Relaxed crystal structures

SrCaMn2O6 (P312), relaxed in r2SCAN+U:
{"group": "P312", "cell": {"a": 5.597, "c": 4.942}, "sites": [["Sr", "1a", 0, 0, 0], ["Ca", "1d", "1/3", "2/3", 0.5], ["Mn", "1e", "2/3", "1/3", 0], ["Mn", "1f", "2/3", "1/3", 0.5], ["O", "6l", 0.4145, 0.0669, 0.7482]]}

SrCaMn2O6 (P-6m2), relaxed in r2SCAN+U:
{"group": "P-6m2", "cell": {"a": 5.36, "c": 4.784}, "sites": [["Mn", "2g", 0, 0, 0.2498], ["Ca", "1f", "2/3", "1/3", 0.5], ["Sr", "1c", "1/3", "2/3", 0], ["O", "3j", 0.8423, 0.1577, 0], ["O", "3k", 0.1574, 0.8426, 0.5]]}

Ca4MnO5 (C2/m), relaxed in r2SCAN+U:
{"group": "C2/m", "cell": {"a": 17.315, "b": 3.345, "c": 9.459, "beta": 105.74}, "sites": [["Mn", "4i", 0.2015, 0, 0.8555], ["Ca", "4i", 0.2012, 0, 0.3464], ["Ca", "4i", 0.397, 0, 0.9521], ["Ca", "4i", 0.398, 0, 0.4459], ["Ca", "4i", -0.0012, 0, 0.2492], ["O", "4i", 0.2051, 0, 0.0962], ["O", "4i", 0.2011, 0, 0.6046], ["O", "4i", 0.3947, 0, 0.1962], ["O", "4i", 0.4002, 0, 0.7019], ["O", "2a", 0, 0, 0], ["O", "2c", 0, 0, 0.5]]}

Sr3CaMnO5 (C2/m), relaxed in r2SCAN+U:
{"group": "C2/m", "cell": {"a": 18.152, "b": 3.495, "c": 9.931, "beta": 105.9}, "sites": [["Mn", "4i", 0.201, 0, 0.8544], ["Sr", "4i", 0.2035, 0, 0.347], ["Sr", "4i", 0.394, 0, 0.9538], ["Ca", "4i", 0.3979, 0, 0.4439], ["Sr", "4i", -0.002, 0, 0.2535], ["O", "4i", 0.2106, 0, 0.0936], ["O", "4i", 0.1946, 0, 0.6054], ["O", "4i", 0.3891, 0, 0.1998], ["O", "4i", 0.3988, 0, 0.6946], ["O", "2a", 0, 0, 0], ["O", "2c", 0, 0, 0.5]]}

Sr3CaMnO5 (C2/m), relaxed in r2SCAN+U:
{"group": "C2/m", "cell": {"a": 18.199, "b": 3.463, "c": 10.054, "beta": 106.16}, "sites": [["Mn", "4i", 0.2035, 0, 0.8616], ["Ca", "4i", 0.2033, 0, 0.3509], ["Sr", "4i", 0.3924, 0, 0.9478], ["Sr", "4i", 0.3933, 0, 0.4432], ["Sr", "4i", -0.0013, 0, 0.2495], ["O", "4i", 0.2134, 0, 0.1002], ["O", "4i", 0.2078, 0, 0.599], ["O", "4i", 0.3877, 0, 0.1914], ["O", "4i", 0.3955, 0, 0.6999], ["O", "2a", 0, 0, 0], ["O", "2c", 0, 0, 0.5]]}

NaCa3MnO5 (C2/m), relaxed in r2SCAN+U:
{"group": "C2/m", "cell": {"a": 17.164, "b": 3.315, "c": 9.354, "beta": 107.55}, "sites": [["Mn", "4i", 0.1994, 0, 0.858], ["Na", "4i", 0.2024, 0, 0.3412], ["Ca", "4i", 0.3957, 0, 0.9401], ["Ca", "4i", 0.3946, 0, 0.4441], ["Ca", "4i", 0.0008, 0, 0.2521], ["O", "4i", 0.2074, 0, 0.0717], ["O", "4i", 0.2007, 0, 0.6592], ["O", "4i", 0.3884, 0, 0.1857], ["O", "4i", 0.4023, 0, 0.6974], ["O", "2a", 0, 0, 0], ["O", "2c", 0, 0, 0.5]]}

SrCa3MnO5 (Cm), relaxed in r2SCAN+U:
{"group": "Cm", "cell": {"a": 17.628, "b": 3.388, "c": 9.653, "beta": 105.83}, "sites": [["Mn", "2a", 0.203, 0, 0.86], ["Mn", "2a", 0.7971, 0, 0.1377], ["Sr", "2a", 0.3964, 0, 0.4438], ["Sr", "2a", 0.0041, 0, 0.7554], ["Ca", "2a", 0.2002, 0, 0.3483], ["Ca", "2a", 0.7964, 0, 0.6588], ["Ca", "2a", 0.3973, 0, 0.9555], ["Ca", "2a", 0.6058, 0, 0.0549], ["Ca", "2a", 0.6054, 0, 0.5534], ["Ca", "2a", 1.0008, 0, 0.2489], ["O", "2a", 0.2061, 0, 0.0989], ["O", "2a", 0.7963, 0, 0.9079], ["O", "2a", 0.2014, 0, 0.6055], ["O", "2a", 0.7926, 0, 0.3968], ["O", "2a", 0.394, 0, 0.1905], ["O", "2a", 0.6139, 0, 0.8117], ["O", "2a", 0.3955, 0, 0.7089], ["O", "2a", 0.5999, 0, 0.2977], ["O", "2a", 0.0026, 0, 0.0089], ["O", "2a", 0.0069, 0, 0.4982]]}

SrCa3MnO5 (R3m), relaxed in r2SCAN+U:
{"group": "R3m", "cell": {"a": 3.398, "c": 41.364}, "sites": [["Mn", "3a", 0, 0, 0], ["Sr", "3a", 0, 0, 0.3997], ["Ca", "3a", 0, 0, 0.8041], ["Ca", "3a", 0, 0, 0.2043], ["Ca", "3a", 0, 0, 0.6045], ["O", "3a", 0, 0, 0.6958], ["O", "3a", 0, 0, 0.104], ["O", "3a", 0, 0, 0.5042], ["O", "3a", 0, 0, 0.9043], ["O", "3a", 0, 0, 0.3038]]}

SrCa3MnO5 (Cm), relaxed in r2SCAN+U:
{"group": "Cm", "cell": {"a": 11.235, "b": 3.381, "c": 8.339, "beta": 118.86}, "sites": [["Mn", "2a", 0, 0, 0], ["Sr", "2a", 0.1935, 0, 0.7912], ["Ca", "2a", 0.3905, 0, 0.5898], ["Ca", "2a", 0.5891, 0, 0.379], ["Ca", "2a", 0.7915, 0, 0.1903], ["O", "2a", 0.7912, 0, 0.6754], ["O", "2a", 0.1884, 0, 0.2797], ["O", "2a", 0.5801, 0, 0.9019], ["O", "2a", 0.3992, 0, 0.0906], ["O", "2a", 0.9863, 0, 0.4792]]}

Ca4MnO5 (R-3m), relaxed in r2SCAN+U:
{"group": "R-3m", "cell": {"a": 3.348, "c": 81.33}, "sites": [["Mn", "6c", 0, 0, 0.3481], ["Ca", "6c", 0, 0, 0.0467], ["Ca", "6c", 0, 0, 0.7476], ["Ca", "6c", 0, 0, 0.4486], ["Ca", "6c", 0, 0, 0.1495], ["O", "3a", 0, 0, 0], ["O", "6c", 0, 0, 0.6965], ["O", "6c", 0, 0, 0.3972], ["O", "6c", 0, 0, 0.0981], ["O", "6c", 0, 0, 0.7991], ["O", "3b", 0, 0, 0.5]]}
